Relaxed structures: P41212 SiO2(101) on R-3 In6WO12(0001)

2 cells of SiO2(101) on 1 of In6WO12(0001), with [11-1] along [11-20]; the film is strained by −2.8% and −4.2% in the plane and −0.5% along its normal. The learned potential PET-MAD placed the film on the substrate, for up to three pairs of terminations. DFT then relaxed up to 6 Å on each side of the interface, with the rest of the substrate held and the rest of the film rigid, and the same atoms of each slab alone.

The interface (42 In, 164 O, 40 Si and 7 W atoms), relaxed in r2SCAN+rVV10:
253
Lattice="9.4966 0 0 -4.7483 8.2243 0 0 0 53.76" pbc="T T F"
O 0.8 1.418 6.758
O -3.926 6.826 6.755
O 3.121 8.218 6.754
O 4.019 0.945 7.195
O 6.669 3.01 7.195
O 3.556 4.273 7.195
W -0.002 0.002 7.578
In 6.158 1.032 7.664
In 2.56 2.374 7.667
In 5.523 4.821 7.663
In -0.98 3.371 8.104
In 2.317 5.691 8.105
In -1.34 7.387 8.105
O -1.943 5.39 8.248
O 0.891 7.212 8.249
O 1.05 3.849 8.251
O 1.649 0.221 8.869
O 8.487 1.318 8.871
O 4.113 6.69 8.869
O 5.621 1.386 9.743
O 3.136 2.664 9.744
O 5.486 4.176 9.742
O -0.857 3.708 10.27
O 1.967 5.63 10.272
O -1.109 7.113 10.271
In 1.323 3.699 10.584
In -2.208 5.228 10.584
In 0.884 7.524 10.584
W 4.748 2.743 10.826
In 2.179 0.272 10.972
In 8.172 1.753 10.973
In 3.894 6.205 10.972
O 0.847 1.809 11.355
O -3.605 6.588 11.354
O 2.759 8.055 11.354
O 4.088 1.276 11.849
O 6.347 2.902 11.849
O 3.809 4.046 11.849
O 0.939 4.178 12.712
O -1.599 5.322 12.712
O 0.66 6.948 12.712
O 1.984 0.163 13.223
O 8.363 1.636 13.223
O 3.898 6.425 13.223
In 0.864 2.054 13.575
In -3.401 6.449 13.575
In 2.537 7.945 13.575
W 0 5.483 13.772
In 3.885 0.687 13.968
In 6.959 3.021 13.968
In 3.401 4.517 13.968
O 5.882 1.105 14.321
O 2.764 2.578 14.321
O 5.599 4.541 14.321
O -0.66 4.018 14.832
O 1.599 5.644 14.832
O -0.939 6.787 14.832
O 0.66 1.465 15.695
O -3.809 6.92 15.695
O 3.149 8.063 15.695
O 3.898 0.942 16.206
O 6.732 2.905 16.206
O 3.615 4.378 16.206
In 6.096 0.966 16.558
In 2.537 2.462 16.558
In 5.612 4.796 16.558
W 0 0 16.755
In -0.864 3.428 16.951
In 2.211 5.762 16.951
In -1.347 7.258 16.951
O 1.133 3.846 17.303
O -1.984 5.319 17.303
O 0.851 7.283 17.303
O 1.599 0.161 17.815
O 8.558 1.304 17.815
O 4.088 6.759 17.815
O 5.687 1.437 18.677
O 3.149 2.58 18.677
O 5.408 4.207 18.677
O -0.851 3.683 19.189
O 1.984 5.646 19.189
O -1.133 7.119 19.189
In 1.347 3.708 19.541
In -2.211 5.204 19.541
In 0.864 7.537 19.541
W 4.748 2.741 19.738
In 2.211 0.279 19.934
In 8.149 1.775 19.934
In 3.885 6.17 19.934
O 0.851 1.8 20.286
O -3.615 6.588 20.286
O 2.764 8.061 20.286
O 4.088 1.276 20.798
O 6.347 2.902 20.798
O 3.809 4.046 20.798
O 0.901 4.188 21.604
O -1.606 5.323 21.603
O 0.636 6.973 21.61
O 1.961 0.184 22.186
O 8.366 1.593 22.177
O 3.954 6.436 22.21
In 0.858 2.085 22.5
In -3.339 6.423 22.534
In 2.516 7.874 22.498
W -0.025 5.487 22.652
In 3.888 0.708 22.898
In 6.982 2.958 22.973
In 3.486 4.513 22.955
O 5.947 1.017 23.32
O 2.697 2.617 23.328
O 5.684 4.518 23.36
O -0.607 4.026 23.721
O 1.621 5.748 23.651
O -1.029 6.774 23.682
O 0.256 1.468 24.622
O -3.812 7.02 24.625
O 3.906 0.977 25.03
O 3.66 4.519 25.131
O 6.92 2.739 25.224
O 3.135 7.805 25.205
In 6.012 0.918 25.588
W 0.172 0.042 25.702
In 2.765 2.555 25.652
In 2.062 5.817 25.745
In 5.632 4.63 25.771
In -1.441 7.236 25.822
In -0.745 3.516 25.865
O -1.919 5.249 26.12
O 1.228 3.804 26.17
O 0.589 7.294 26.158
O 1.817 0.482 26.498
O 4.833 2.806 26.961
O 5.208 6.388 27.141
O 8.766 1.205 27.185
O 2.48 6.134 27.678
O -0.991 3.474 28.399
O -0.214 5.974 28.411
Si 4.383 2.665 28.517
O 3.411 1.369 28.578
Si -0.606 1.903 28.65
Si 5.686 6.349 28.7
Si 1.305 6.552 28.651
O 1.155 8.166 28.79
O 3.498 3.942 28.911
O -2.717 5.185 29.039
O -3.017 7.691 29.042
O 0.904 1.963 29.172
Si -1.134 4.909 29.208
Si 2.122 0.948 29.434
O 5.599 2.4 29.563
O 7.938 1.264 29.797
O 4.498 6.194 29.784
Si 6.335 0.997 29.921
Si 3.293 5.135 29.99
O 1.872 5.905 30.055
O -0.553 4.935 30.729
O 2.434 1.002 31.008
O 5.88 0.391 31.349
O 3.39 4.369 31.407
Si -0.805 4.976 32.34
Si 1.614 0.886 32.385
O -1.933 3.846 32.391
O -4.286 7.986 32.364
O 0.962 2.299 32.789
O -1.412 6.411 32.789
Si 6.37 0.13 32.869
O 5.125 3.097 32.93
Si 3.995 4.242 32.869
O 2.75 7.209 32.93
O 7.093 1.491 33.345
O 4.718 5.604 33.345
Si 6.664 3.042 33.406
Si 4.29 7.154 33.406
O 2.732 0.578 33.487
O 0.358 4.691 33.487
Si 1.275 3.432 33.895
O 2.822 3.864 33.9
Si -1.099 7.544 33.895
O 0.448 7.976 33.9
O 6.899 3.641 34.887
O 4.524 7.754 34.887
O 0.916 2.927 35.382
O -1.458 7.039 35.382
O 5.126 2.459 36.363
Si 6.278 3.58 36.374
O 2.752 6.571 36.363
Si 3.904 7.692 36.374
O 8.015 0.888 36.784
O 5.641 5 36.784
O 2.681 1.686 36.925
Si 1.552 2.831 36.864
O 0.307 5.798 36.925
Si -0.822 6.943 36.864
O 4.649 0.081 37.34
O 2.275 4.193 37.34
Si 4.221 1.631 37.401
Si 1.847 5.743 37.401
O 7.411 3.28 37.482
O 5.037 7.392 37.482
Si 8.329 2.021 37.89
O 0.379 2.453 37.895
Si 5.954 6.133 37.89
O -1.995 6.565 37.895
O 4.455 2.231 38.883
O 2.081 6.343 38.883
O 7.97 1.516 39.377
O 5.595 5.628 39.377
O 2.683 1.048 40.358
Si 3.834 2.169 40.369
O 0.309 5.16 40.358
Si 1.46 6.281 40.369
O 3.198 3.59 40.779
O 0.823 7.702 40.779
O 0.238 0.276 40.92
Si 8.605 1.421 40.859
O -2.136 4.388 40.92
Si 6.231 5.533 40.859
O -0.168 2.782 41.335
O -2.542 6.894 41.335
Si 1.778 0.22 41.396
Si -0.597 4.332 41.396
O 4.968 1.869 41.477
O 2.594 5.981 41.477
Si 5.883 0.606 41.89
O 7.433 1.05 41.912
Si 3.509 4.718 41.89
O 5.059 5.162 41.912
O 1.957 0.875 42.837
O -0.417 4.987 42.837
O 5.556 0.137 43.409
O 3.182 4.249 43.409
Si 1.44 1.183 44.324
Si -0.935 5.295 44.324
O 0.852 2.654 44.435
O -1.522 6.766 44.435
O 0.191 0.083 44.576
O -2.183 4.195 44.576
Si 6.001 0.148 44.959
Si 3.627 4.26 44.959
Si 6.417 3.054 45.085
Si 4.043 7.166 45.085
O 6.854 1.558 45.218
O 4.864 3.2 45.197
O 4.48 5.67 45.218
O 2.489 7.312 45.197
O 2.606 0.901 45.358
O 0.231 5.013 45.358
Si 0.846 3.557 45.862
Si -1.528 7.67 45.862
O 2.475 3.988 45.994
O 0.101 8.1 45.994
O 0.069 2.848 46.982
O -2.305 6.96 46.982

The strained slab of P41212 SiO2(101) alone (80 O and 40 Si atoms), relaxed in r2SCAN+rVV10:
120
Lattice="9.4966 0 0 -4.7483 8.2243 0 0 0 33.6" pbc="T T F"
O 2.534 6.593 7.101
O 5.144 4.199 7.825
O 3.129 1.557 8.153
O -0.007 6.049 8.171
Si 1.482 6.826 8.188
O -2.941 7.152 8.363
O 5.727 0.168 8.466
Si 4.053 3.004 8.486
O -0.309 3.483 8.511
O 0.496 1.021 8.569
Si 5.84 5.571 8.621
Si 2.047 0.498 8.863
Si -0.629 2.018 8.91
O 2.847 3.993 8.87
Si -0.692 4.981 9.112
O -2.297 4.906 9.184
O 5.046 2.411 9.636
Si 5.972 1.097 9.721
O 7.57 1.603 9.657
O 4.67 5.913 9.674
O 2.056 6.398 9.72
Si 3.171 5.274 9.834
O 2.198 0.754 10.504
O -0.145 5.004 10.631
O 5.749 0.366 11.131
O 3.211 4.481 11.24
Si 1.624 0.849 12.049
O -1.916 3.843 12.092
Si -0.773 4.974 12.111
O -4.309 7.986 12.092
O 0.967 2.286 12.513
O -1.407 6.398 12.513
Si 6.375 0.117 12.593
Si 4.001 4.229 12.593
O 5.13 3.084 12.655
O 2.756 7.196 12.655
O 7.098 1.478 13.069
Si 6.67 3.029 13.13
O 4.724 5.59 13.069
Si 4.295 7.141 13.13
O 2.737 0.565 13.211
O 0.363 4.678 13.211
Si 1.28 3.418 13.619
O 2.828 3.851 13.624
Si -1.094 7.531 13.619
O 0.454 7.963 13.624
O 6.904 3.628 14.612
O 4.53 7.741 14.612
O 0.921 2.914 15.107
O -1.453 7.026 15.107
O 5.132 2.446 16.088
Si 6.283 3.567 16.098
O 2.757 6.558 16.088
Si 3.909 7.679 16.098
O 8.02 0.875 16.508
O 5.646 4.987 16.508
O 2.687 1.673 16.65
Si 1.557 2.818 16.588
O 0.312 5.785 16.65
Si -0.817 6.93 16.588
O 4.655 0.068 17.064
Si 4.226 1.618 17.125
O 2.281 4.18 17.064
Si 1.852 5.73 17.125
O 7.416 3.267 17.206
O 5.042 7.379 17.206
Si 8.334 2.008 17.614
O 0.384 2.44 17.619
Si 5.96 6.12 17.614
O -1.99 6.552 17.619
O 4.46 2.218 18.607
O 2.086 6.33 18.607
O 7.975 1.503 19.102
O 5.601 5.615 19.102
O 2.688 1.035 20.083
Si 3.84 2.156 20.093
O 0.314 5.147 20.083
Si 1.465 6.268 20.093
O 3.203 3.576 20.503
O 0.829 7.689 20.503
O 0.243 0.263 20.645
Si 8.611 1.407 20.583
O -2.131 4.375 20.645
Si 6.237 5.52 20.583
Si 1.783 0.207 21.12
O -0.163 2.769 21.059
Si -0.591 4.319 21.12
O -2.537 6.881 21.059
O 4.973 1.856 21.201
O 2.599 5.968 21.201
Si 5.888 0.593 21.614
O 7.439 1.037 21.636
Si 3.514 4.705 21.614
O 5.064 5.149 21.636
O 1.963 0.862 22.562
O -0.412 4.974 22.562
O 5.562 0.124 23.134
O 3.187 4.236 23.134
Si 1.445 1.17 24.049
Si -0.929 5.282 24.049
O 0.858 2.641 24.16
O -1.516 6.753 24.16
O 0.197 0.07 24.3
O -2.178 4.182 24.3
Si 6.006 0.135 24.683
Si 3.632 4.247 24.683
Si 6.423 3.041 24.809
Si 4.048 7.153 24.809
O 6.86 1.545 24.942
O 4.869 3.187 24.921
O 4.486 5.657 24.942
O 2.495 7.299 24.921
O 2.611 0.888 25.082
O 0.237 5 25.082
Si 0.851 3.544 25.586
Si -1.523 7.657 25.586
O 2.48 3.974 25.719
O 0.106 8.087 25.719
O 0.075 2.835 26.707
O -2.3 6.947 26.707
